Relaxed surfaces of Si4O7Te (P-62c)

Miller indices refer to the conventional cell with roughly a = 14.2 Å, c = 8.4 Å. A slab's termination, or an adsorbate's site, needn't be the most stable one. Unless it was free, the lattice is the bulk crystal's, which may come from another functional.

A (11-22) slab (126 O, 72 Si and 18 Te atoms), relaxed in r2SCAN with the first 88 atoms held:
216
Lattice="16.5032 0 0 0 24.635 0 0 0 25.0807" pbc="T T F"
Si 1.228 3.881 10.506
Si 9.48 8.436 10.506
O 6.442 18.296 10.504
O 14.694 18.657 10.504
Si 3.196 1.437 10.615
Si 11.448 10.881 10.615
O 14.299 13.925 10.737
O 6.047 23.027 10.737
Si 11.083 5.787 10.83
Si 2.831 6.53 10.83
O 10.734 14.894 10.806
O 2.483 22.059 10.806
O 9.947 4.644 10.87
O 1.695 7.673 10.87
O 1.695 16.962 10.87
O 9.947 19.991 10.87
O 2.16 5.078 11.063
O 10.411 7.239 11.063
Si 8.389 4.35 11.159
Si 0.137 7.967 11.159
Te 9.023 0 11.413
Te 0.772 12.317 11.413
Si 10.038 16.199 11.455
Si 1.787 20.754 11.455
O 16.197 15.482 11.649
O 7.945 21.471 11.649
O 7.676 5.68 11.74
O 15.928 6.638 11.74
Si 15.519 14.025 11.809
Si 7.267 22.928 11.809
O 12.174 5.53 11.988
O 3.922 6.788 11.988
Si 6.931 17.906 12.006
Si 15.183 19.047 12.006
Si 0.686 16.668 12.092
Si 8.938 20.285 12.092
O 3.639 1.614 12.154
O 8.294 3.164 12.242
Te 15.998 3.25 12.165
Te 7.746 9.067 12.165
O 0.042 9.153 12.242
O 11.89 10.704 12.154
Te 7.746 15.568 12.165
Te 15.998 21.385 12.165
O 16.336 17.997 12.433
O 8.084 18.955 12.433
O 6.224 1.559 12.594
O 14.476 10.758 12.594
O 10.965 16.688 12.699
O 2.713 20.264 12.699
Si 7.825 1.707 12.757
Si 16.077 10.61 12.757
Si 15.741 5.588 12.954
Si 7.49 6.729 12.954
O 5.662 18.058 12.992
O 13.913 18.894 12.992
Si 4.77 1.437 13.288
Si 13.021 10.881 13.288
O 14.884 13.877 13.287
O 6.632 23.076 13.287
O 1.513 16.234 13.405
O 9.765 20.719 13.405
Si 12.656 5.787 13.503
Si 4.405 6.53 13.503
O 14.263 5.741 13.585
O 6.011 6.577 13.585
O 12.508 14.894 13.819
O 4.256 22.059 13.819
O 4.622 0 14.004
O 3.875 5.078 13.977
O 12.126 7.239 13.977
O 12.873 12.317 14.004
O 0.313 5.978 14.111
O 8.565 6.339 14.111
Si 11.603 16.199 14.113
Si 3.351 20.754 14.113
Si 13.571 13.754 14.222
Si 5.319 23.198 14.222
O 8.17 1.608 14.344
O 16.421 10.71 14.344
O 4.605 2.576 14.413
O 12.857 9.741 14.413
Si 4.954 18.105 14.437
Si 13.205 18.848 14.437
O 12.07 4.644 14.477
O 3.818 7.673 14.477
O 3.818 16.962 14.477
O 12.07 19.991 14.477
O 9.366 18.901 5.72
O 1.021 4.966 6.542
O 9.309 7.386 6.613
O 4.168 1.48 6.994
Si 9.274 19.207 7.188
Te 14.25 4.05 7.316
Te 5.979 8.275 7.301
O 15.857 17.187 7.372
Si 14.21 16.901 7.53
Si 0.151 5.261 7.749
Te 15.063 12.597 7.726
Si 8.374 7.055 7.767
O 7.985 19.98 7.849
O 6.048 3.24 7.943
O 7.809 5.497 7.931
O 16.11 6.852 7.919
O 14.478 9.247 7.928
Si 0.648 16.518 8.01
Te 6.905 24.626 7.959
O 13.695 18.379 8.087
O 5.656 18.702 8.147
Si 5.092 1.881 8.152
O 0.864 15.024 8.201
Si 6.483 20.027 8.289
O 1.677 17.699 8.414
O 10.285 19.03 8.386
Si 13.926 10.647 8.519
Si 13.167 5.622 8.65
Si 15.109 7.875 8.617
Si 6.81 4.453 8.659
Si 4.949 6.738 8.721
O 9.444 13.911 8.681
O 5.923 21.393 8.72
O 1.152 23.034 8.731
O 14.179 15.78 8.802
O 12.236 13.949 8.971
O 3.962 23.056 8.975
O 13.777 7.044 9.066
Te 6.707 15.441 9.105
O 0.498 4.609 9.226
O 8.721 7.744 9.242
Si 13.765 14.281 9.235
Si 5.524 22.989 9.189
O 5.613 5.409 9.284
Te 15.006 21.537 9.258
O 11.757 5.553 9.367
O 3.5 6.805 9.376
Si 5.447 17.568 9.396
Si 13.712 19.327 9.401
O 12.795 10.585 9.631
Si 10.681 13.772 9.58
Si 2.406 23.214 9.6
O 4.511 1.808 9.701
O 3.911 17.856 9.824
O 7.63 3.801 9.874
O 15.833 8.52 9.894
Si 2.304 18.06 9.874
Si 10.664 18.876 9.967
O 12.228 19.163 10.076
O 2.072 2.561 10.233
O 10.398 9.724 10.191
O 10.866 12.321 10.378
O 10.058 17.442 10.411
O 1.821 19.516 10.383
O 2.578 24.626 10.44
O 4.287 19.555 14.625
Te 11.152 24.563 14.633
O 2.323 9.799 14.699
Si 2.227 16.787 14.74
O 12.497 17.407 14.663
Si 10.51 20.314 14.793
O 10.05 3.2 15.021
Si 4.102 3.952 15.098
Si 12.195 8.4 15.072
O 1.548 18.157 15.186
Si 9.532 1.714 15.291
Te 9.434 15.621 15.278
Si 2.804 8.411 15.435
O 9.748 19.003 15.357
O 6.091 17.907 15.579
O 14.343 19.056 15.579
Te 1.439 21.419 15.555
Si 0.776 6.021 15.652
Si 9.055 6.381 15.662
O 15.518 16.565 15.689
Si 11.209 4.13 15.778
O 14.007 13.896 15.751
O 2.078 15.579 15.84
O 10.449 21.517 15.827
O 5.803 23.199 15.774
O 1.679 7.339 15.873
Si 16.119 10.673 15.926
Si 1.619 14.066 15.934
O 5.351 4.516 16.03
O 8.436 23.109 16.048
O 10.288 5.508 16.078
O 13.396 7.783 16.121
Si 2.502 10.607 16.148
Si 15.461 18.021 16.122
Te 9.957 8.749 16.172
O 15.708 9.083 16.248
Te 3.704 12.765 16.236
O 0.159 13.603 16.165
Si 14.951 7.732 16.266
Te 1.913 3.894 16.445
O 15.818 6.42 16.435
Si 6.98 18.975 16.416
O 6.774 20.476 16.397
Si 10.093 22.999 16.398
O 7.683 5.768 16.451
O 14.992 11.633 16.459
Si 7.097 23.755 16.502
Si 6.854 4.411 16.555
Si 9.659 17.89 16.561
Si 1.56 19.055 16.608
O 1.02 10.855 16.735
O 9.117 1.411 16.8
O 3.278 9.268 16.779
Si 15.028 13.316 16.92
O 11.967 3.544 16.968
O 8.132 18.143 17.147
O 16.474 18.816 17.068
O 7.279 3.115 17.267
O 6.912 0.345 17.451
O 10.846 17.528 17.454
O 2.752 18.834 17.536
O 10.498 23.428 17.808
Si 8.06 1.61 18.068

A (11-22) slab (126 O, 72 Si and 18 Te atoms), relaxed in r2SCAN with the first 88 atoms held:
216
Lattice="16.5032 0 0 0 24.635 0 0 0 25.0807" pbc="T T F"
Si 1.228 3.881 10.506
Si 9.48 8.436 10.506
O 6.442 18.296 10.504
O 14.694 18.657 10.504
Si 3.196 1.437 10.615
Si 11.448 10.881 10.615
O 14.299 13.925 10.737
O 6.047 23.027 10.737
Si 11.083 5.787 10.83
Si 2.831 6.53 10.83
O 10.734 14.894 10.806
O 2.483 22.059 10.806
O 9.947 4.644 10.87
O 1.695 7.673 10.87
O 1.695 16.962 10.87
O 9.947 19.991 10.87
O 2.16 5.078 11.063
O 10.411 7.239 11.063
Si 8.389 4.35 11.159
Si 0.137 7.967 11.159
Te 9.023 0 11.413
Te 0.772 12.317 11.413
Si 10.038 16.199 11.455
Si 1.787 20.754 11.455
O 16.197 15.482 11.649
O 7.945 21.471 11.649
O 7.676 5.68 11.74
O 15.928 6.638 11.74
Si 15.519 14.025 11.809
Si 7.267 22.928 11.809
O 12.174 5.53 11.988
O 3.922 6.788 11.988
Si 6.931 17.906 12.006
Si 15.183 19.047 12.006
Si 0.686 16.668 12.092
Si 8.938 20.285 12.092
O 3.639 1.614 12.154
O 8.294 3.164 12.242
Te 15.998 3.25 12.165
Te 7.746 9.067 12.165
O 0.042 9.153 12.242
O 11.89 10.704 12.154
Te 7.746 15.568 12.165
Te 15.998 21.385 12.165
O 16.336 17.997 12.433
O 8.084 18.955 12.433
O 6.224 1.559 12.594
O 14.476 10.758 12.594
O 10.965 16.688 12.699
O 2.713 20.264 12.699
Si 7.825 1.707 12.757
Si 16.077 10.61 12.757
Si 15.741 5.588 12.954
Si 7.49 6.729 12.954
O 5.662 18.058 12.992
O 13.913 18.894 12.992
Si 4.77 1.437 13.288
Si 13.021 10.881 13.288
O 14.884 13.877 13.287
O 6.632 23.076 13.287
O 1.513 16.234 13.405
O 9.765 20.719 13.405
Si 12.656 5.787 13.503
Si 4.405 6.53 13.503
O 14.263 5.741 13.585
O 6.011 6.577 13.585
O 12.508 14.894 13.819
O 4.256 22.059 13.819
O 4.622 0 14.004
O 3.875 5.078 13.977
O 12.126 7.239 13.977
O 12.873 12.317 14.004
O 0.313 5.978 14.111
O 8.565 6.339 14.111
Si 11.603 16.199 14.113
Si 3.351 20.754 14.113
Si 13.571 13.754 14.222
Si 5.319 23.198 14.222
O 8.17 1.608 14.344
O 16.421 10.71 14.344
O 4.605 2.576 14.413
O 12.857 9.741 14.413
Si 4.954 18.105 14.437
Si 13.205 18.848 14.437
O 12.07 4.644 14.477
O 3.818 7.673 14.477
O 3.818 16.962 14.477
O 12.07 19.991 14.477
O 9.399 18.862 5.711
O 1.021 4.965 6.541
O 9.306 7.393 6.611
O 4.156 1.496 7
Si 9.28 19.188 7.173
Te 14.249 4.05 7.314
Te 5.977 8.283 7.304
O 15.863 17.182 7.362
Si 14.222 16.906 7.544
Si 0.151 5.259 7.748
Te 15.066 12.594 7.726
Si 8.373 7.061 7.766
O 7.984 19.97 7.804
O 6.04 3.254 7.944
O 7.809 5.503 7.93
O 16.111 6.851 7.92
O 14.479 9.245 7.926
Te 6.907 0.016 7.966
Si 0.653 16.515 8.009
O 13.704 18.381 8.088
Si 5.087 1.893 8.153
O 0.86 15.021 8.206
O 5.637 18.737 8.15
Si 6.491 20.044 8.268
O 1.675 17.699 8.416
O 10.278 19.034 8.385
Si 13.924 10.644 8.517
Si 13.166 5.622 8.649
Si 15.109 7.875 8.617
Si 6.81 4.461 8.661
Si 4.951 6.745 8.725
O 9.464 13.904 8.659
O 5.96 21.422 8.698
O 1.162 23.032 8.725
O 14.186 15.779 8.801
O 12.243 13.95 8.971
Te 6.628 15.456 9.034
O 3.97 23.051 8.974
O 13.777 7.044 9.065
O 0.499 4.608 9.225
O 8.721 7.745 9.242
Si 13.769 14.277 9.234
Si 5.534 23.002 9.186
O 5.62 5.421 9.294
Te 15.013 21.539 9.26
O 11.757 5.553 9.367
O 3.5 6.806 9.376
Si 5.44 17.588 9.389
Si 13.715 19.333 9.403
O 12.796 10.581 9.631
Si 10.685 13.774 9.577
Si 2.415 23.212 9.598
O 4.51 1.816 9.704
O 3.907 17.882 9.831
O 7.631 3.803 9.873
O 15.832 8.52 9.895
Si 2.301 18.065 9.877
Si 10.663 18.879 9.964
O 12.228 19.174 10.066
O 2.068 2.558 10.235
O 10.398 9.724 10.192
O 10.873 12.323 10.378
O 10.072 17.441 10.408
O 1.805 19.518 10.383
O 2.583 24.625 10.437
O 4.281 19.552 14.628
Te 11.143 24.545 14.622
O 2.322 9.797 14.7
Si 2.228 16.791 14.738
O 12.507 17.404 14.658
Si 10.507 20.304 14.792
O 10.064 3.186 15.029
Si 4.101 3.951 15.098
Si 12.193 8.4 15.072
O 1.538 18.154 15.189
Si 9.534 1.703 15.29
O 9.744 18.989 15.34
Si 2.804 8.409 15.436
Te 9.503 15.612 15.365
Te 1.431 21.42 15.545
O 6.089 17.905 15.581
O 14.348 19.054 15.575
Si 0.776 6.019 15.652
Si 9.053 6.379 15.662
Si 11.214 4.13 15.78
O 14.013 13.895 15.752
O 2.078 15.58 15.839
O 15.508 16.554 15.751
O 10.443 21.503 15.833
O 5.801 23.199 15.775
O 1.678 7.338 15.874
Si 16.123 10.667 15.925
Si 1.627 14.069 15.948
O 5.348 4.516 16.032
O 10.283 5.502 16.076
O 13.395 7.783 16.12
Si 2.503 10.604 16.148
Si 15.453 18.02 16.145
O 8.435 23.103 16.052
Te 9.956 8.746 16.174
O 15.707 9.082 16.25
Te 3.704 12.766 16.227
O 0.166 13.6 16.162
Si 14.95 7.729 16.265
Te 1.911 3.892 16.444
O 15.819 6.42 16.435
Si 6.996 18.97 16.402
O 6.795 20.473 16.362
Si 10.093 22.986 16.399
O 7.68 5.765 16.45
O 15 11.634 16.463
Si 7.097 23.749 16.503
Si 6.853 4.407 16.552
Si 9.685 17.911 16.585
Si 1.555 19.06 16.607
O 1.021 10.854 16.737
O 9.119 1.402 16.799
O 3.28 9.267 16.779
Si 15.042 13.314 16.903
O 11.982 3.563 16.975
O 8.14 18.141 17.146
O 16.472 18.828 17.075
O 7.279 3.109 17.261
O 6.913 0.339 17.453
O 10.878 17.668 17.51
O 2.75 18.843 17.532
O 10.503 23.426 17.805
Si 8.06 1.604 18.064

A (0001) slab (84 O, 48 Si and 12 Te atoms), relaxed in r2SCAN with the first 66 atoms held:
144
Lattice="14.223 0 0 -7.1115 12.3175 0 0 0 31.0006" pbc="T T F"
Si 5.467 1.707 12.857
Si 10.011 3.881 12.857
Si 1.682 5.787 12.866
Si 5.857 6.729 12.857
Si -2.941 7.967 12.866
Si 1.258 10.881 12.866
O -2.032 6.638 13.006
O 2.379 7.239 13.006
O -0.347 10.758 13.006
O 9.082 2.576 13.064
O 4.802 3.164 13.064
O 7.451 6.577 13.064
Te 3.753 0 13.408
O 8.86 0 13.408
Te -1.877 3.25 13.408
O 2.681 4.644 13.408
O -4.43 7.673 13.408
Te 5.235 9.067 13.408
O 6.764 1.559 13.81
O 9.491 5.078 13.81
O 0.339 5.741 13.752
O 5.08 5.68 13.81
O -2.31 9.153 13.752
O 1.97 9.741 13.752
Si 8.37 1.437 13.949
Si 4.171 4.35 13.949
Si 8.794 6.53 13.949
Si -1.255 5.588 13.958
Si 2.899 8.436 13.958
Si -1.644 10.61 13.958
O 8.77 1.614 15.5
O 4.124 3.916 15.5
O -1.595 5.978 15.5
O 8.441 6.788 15.5
O 2.732 7.947 15.5
O -1.137 10.71 15.5
Si -1.255 5.588 17.043
Si 2.899 8.436 17.043
Si -1.644 10.61 17.043
Si 8.37 1.437 17.051
Si 4.171 4.35 17.051
Si 8.794 6.53 17.051
O 6.764 1.559 17.191
O 9.491 5.078 17.191
O 0.339 5.741 17.249
O 5.08 5.68 17.191
O -2.31 9.153 17.249
O 1.97 9.741 17.249
Te 3.753 0 17.593
O 8.86 0 17.593
Te -1.877 3.25 17.593
O 2.681 4.644 17.593
O -4.43 7.673 17.593
Te 5.235 9.067 17.593
O 9.082 2.576 17.937
O 4.802 3.164 17.937
O 7.451 6.577 17.937
O -2.032 6.638 17.995
O 2.379 7.239 17.995
O -0.347 10.758 17.995
Si 5.467 1.707 18.143
Si 10.011 3.881 18.143
Si 1.682 5.787 18.134
Si 5.857 6.729 18.143
Si -2.941 7.967 18.134
Si 1.258 10.881 18.134
O 1.692 7.877 6.822
O -2.364 6.073 7.721
O 3.735 2.764 7.901
Si 1.778 8.245 8.296
O 9.413 7.098 8.537
Te 11.419 2.73 8.805
Si -3.154 7.067 8.754
O -2.68 8.585 8.85
O 1.224 9.725 8.823
O 5.917 1.701 8.862
Si 8.249 6.108 8.9
O 2.118 4.649 9.037
O 8.562 4.585 8.993
Si -1.944 5.062 9.002
Si 4.3 1.691 9.051
Si 3.541 3.929 9.074
O 6.815 6.636 9.096
Te 4.243 8.63 9.136
O 4.684 5.087 9.152
Te -3.827 11.641 9.207
O -0.398 5.011 9.362
O 1.14 7.178 9.408
Si 5.227 6.509 9.73
O 0.331 12.11 9.674
Si 1.055 5.628 9.763
Si 9.333 3.433 9.922
Si 6.963 1.278 10.016
O -2.819 6.066 10.029
Si 0.565 10.544 10.012
O 8.274 2.239 10.055
Si -2.447 9.591 10.133
O 3.817 2.771 10.244
O -0.894 9.894 10.372
O 9.639 4.239 11.298
O 5.546 6.289 11.32
O 1.543 10.574 11.314
O 6.13 1.448 11.392
O 1.282 5.463 11.353
O -3.025 8.659 11.368
O 5.267 6.418 19.641
O 1.787 10.655 19.622
O 5.885 1.558 19.718
O 9.947 4.427 19.677
O 1.368 5.529 19.696
O -2.949 8.292 19.71
O 7.55 6.613 20.767
O 8.707 2.535 20.88
O -2.047 6.229 21.145
Si 5.997 6.439 21.09
Si 9.593 3.849 21.168
Si -2.848 7.686 21.212
O -0.128 10.154 21.245
Si 1.346 10.763 21.175
Si 5.496 1.258 21.298
Si 1.592 5.706 21.266
O 4.361 2.519 21.581
Si 4.263 4.055 21.64
O 2.067 7.205 21.645
O 1.562 12.266 21.637
O 2.839 4.709 21.709
O 5.564 4.918 21.657
Si -1.358 4.933 21.773
O 9.893 7.422 21.77
Te -3.005 11.69 21.946
O 0.243 5.238 22.014
O 2.445 9.797 21.959
Si 8.417 1.479 22.137
O 8.956 4.993 22.1
Si 8.554 6.58 22.103
Si 3.109 8.375 22.088
O 6.765 1.58 22.24
O -2.006 8.609 22.184
Te 11.459 3.018 22.643
Si -1.149 9.978 22.555
Te 5.52 7.985 22.963
O 9.392 1.935 23.287
O 7.65 7.091 23.292
O -0.446 10.071 23.909

A (21-31) slab (126 O, 72 Si and 18 Te atoms), relaxed in r2SCAN with the first 78 atoms held:
216
Lattice="16.5032 0 0 2.3618 21.8395 0 0 0 26.44" pbc="T T F"
Te 5.596 20.268 11.126
O 14.343 7.539 11.199
O 2.29 10.266 11.173
O 16.93 12.14 11.199
O 4.203 14.82 11.237
Si 11.694 10.669 11.338
O 11.898 3.362 11.376
Te 13.002 14.835 11.352
O 7.988 17.841 11.357
Si 7.114 2.043 11.528
O 4.712 9.297 11.598
Si 8.115 7.049 11.746
O 6.556 7.453 11.666
O 12.121 21.107 11.699
O 8.622 12.308 11.84
O 10.363 16.828 11.897
O 10.542 9.725 11.964
O 8.209 5.486 12.114
Te 17.009 5.598 12.087
O 8.333 2.872 12.214
Si 3.443 10.026 12.28
Si 7.353 18.978 12.313
Si 15.275 7.323 12.501
O 12.184 11.69 12.507
O 14.738 12.258 12.607
Si 16.344 12.299 12.692
O 3.932 11.486 12.805
Si 13.259 12.865 12.837
Si 4.108 15.046 12.828
Si 11.269 15.849 12.808
O 8.573 19.92 12.835
O 8.861 7.928 12.872
O 15.913 8.767 12.895
Si 11.733 3.647 12.951
Si 8.678 4.239 13.027
Te 5.357 1.407 13.16
O 10.279 4.289 13.241
O 2.55 15.119 13.233
O 4.855 16.414 13.237
Si 9.688 9.257 13.254
O 6.486 11.786 13.298
Si 8.092 11.88 13.305
O 16.827 13.696 13.334
Si 11.973 20.887 13.289
O 12.865 4.683 13.444
Te 15.125 17.814 13.386
O 10.337 14.714 13.483
O 16.874 11.089 13.624
O 4.821 13.816 13.598
O 6.675 18.289 13.606
O 12.137 19.316 13.596
O 11.882 2.246 13.734
O 14.369 6.83 13.744
O 8.679 10.432 13.701
Si 5.007 12.221 13.779
Si 8.917 21.174 13.812
O 10.518 21.392 13.782
Si 16.839 9.518 14.001
O 11.906 16.741 14.01
Te 2.628 8.576 14.121
O 13.104 21.724 14.075
Si 17.917 14.507 14.2
Si 5.682 17.254 14.336
Si 12.833 18.045 14.308
O 8.575 12.987 14.373
O 13.072 13.276 14.389
Si 13.307 5.855 14.459
O 10.681 8.954 14.483
Si 11.184 1.256 14.797
Si 9.666 14.088 14.813
O 11.994 6.696 14.885
O 17.209 15.726 14.976
Te 7.48 4.385 15.195
O 6.536 16.223 15.241
O 2.086 13.496 15.267
O 4.673 18.097 15.268
O 8.448 20.777 15.306
Si 15.94 16.626 15.407
O 4.073 1.462 6.145
O 15.228 5.865 6.153
Te 11.554 1.65 6.837
Te 8.191 9.264 7.199
O 9.798 19.369 7.24
O 3.902 13.031 7.389
Si 4.343 0.88 7.509
Si 15.12 6.629 7.491
O 15.832 8.172 7.556
Te 4.373 15.127 7.595
O 13.47 6.7 7.972
O 6.458 21.214 7.997
O 8.271 2.143 8.064
O 6.21 3.985 8.062
Si 6.377 5.544 8.063
Si 6.21 17.018 8.094
Te 13.472 2.926 8.215
O 7.812 6.148 8.155
O 4.964 6.266 8.178
O 10.516 6.907 8.221
O 7.515 16.022 8.171
O 6.639 18.561 8.298
O 5.033 10.789 8.432
Si 9.697 2.119 8.628
Si 8.989 7.32 8.646
Si 4.083 12.132 8.683
O 4.766 1.791 8.787
O 15.992 5.889 8.76
Si 12.094 6.775 8.813
Si 9.871 19.562 8.771
Si 16.21 9.01 8.9
Si 6.444 10.099 8.86
Si 6.93 20.021 9.013
O 2.241 5.986 9.109
O 17.044 10.407 9.086
Si 5.365 3.203 9.254
O 10.303 3.522 9.276
Te 10.797 11.638 9.263
O 8.151 13.435 9.301
Si 3.817 5.844 9.385
O 14.734 9.389 9.444
O 2.599 11.958 9.362
Si 7.855 15.027 9.434
O 8.454 20.196 9.423
O 11.017 20.568 9.378
O 6.017 8.651 9.473
O 10.072 0.964 9.742
O 4.204 4.288 9.674
Si 0.714 6.377 9.69
O 12.266 8.125 9.682
O 10.041 18.175 9.666
O 11.994 5.488 9.812
O 17.117 7.996 9.815
O 5.019 12.887 9.811
Si 11.755 3.895 9.853
O 7.326 11.002 9.915
Si 5.074 14.489 9.943
Si 1.416 11.229 10.199
Si 8.513 12.105 10.201
O 9.08 15.722 10.153
O 8.793 7.309 10.265
Si 13.621 8.7 10.351
O 6.521 15.093 10.36
Si 11.399 21.736 10.381
O 6.354 3.047 10.502
O 4.272 6.883 10.538
Si 9.365 17.212 10.719
Si 5.351 8.066 10.815
O 7.702 0.706 10.881
O 13.081 9.873 11.271
O 9.897 2.01 15.437
Si 11.463 8.051 15.544
O 16.13 9.466 15.468
Te 17.275 20.92 15.544
O 14.024 5.203 15.749
O 8.921 15.213 15.663
Si 12.346 12.995 15.806
O 10.8 13.461 15.758
O 14.78 15.636 15.862
O 13.02 18.08 15.937
O 12.225 0.941 15.977
O 12.761 8.863 16.024
O 12.32 11.436 16.199
Te 4.605 11.633 16.249
Si 7.812 16.141 16.295
Si 9.354 3.23 16.384
O 16.531 17.635 16.534
Si 2.776 13.326 16.702
O 8.54 17.462 16.815
Si 4.137 18.376 16.769
O 10.562 4.156 16.917
O 13.126 13.834 16.934
Si 8.709 20.798 16.893
Si 13.332 0.405 16.976
Si 12.858 10.147 17.005
Si 15.938 10.085 16.971
O 3.618 14.774 17.012
O 2.524 18.467 16.983
Si 17.459 18.886 16.955
O 16.587 11.554 17.085
Si 14.326 14.87 17.225
O 7.043 0.382 17.305
Si 14.14 5.361 17.356
O 14.386 10.329 17.381
O 9.665 19.629 17.411
O 4.86 19.682 17.353
Te 9.961 7.718 17.537
Si 12.857 17.568 17.474
O 8.636 2.416 17.629
Si 4.874 15.522 17.566
O 7.237 20.716 17.581
Si 8.551 0.81 17.661
O 13.956 1.671 17.741
O 14.951 6.712 17.731
O 4.647 17.092 17.655
O 15.616 14.091 17.778
O 11.289 17.623 17.823
O 14.972 4.055 17.899
O 1.708 13.311 17.88
O 13.577 16.183 17.947
O 12.661 5.323 17.989
O 16.454 8.886 17.954
Si 9.66 18.08 18.018
O 12.061 21.709 17.971
O 14.973 21.219 18.068
Si 15.287 2.515 18.19
Si 16.634 12.781 18.241
Si 15.094 19.66 18.222
Te 6.983 14.709 18.292
O 13.848 18.73 18.273
Si 5.813 20.603 18.268
Si 11.101 4.9 18.365
O 16.622 19.215 18.388
Si 16.249 7.378 18.567
Te 0.648 1.486 19.041
Te 11.467 9.541 19.007
O 5.376 21.236 19.567
O 16.38 12.351 19.691
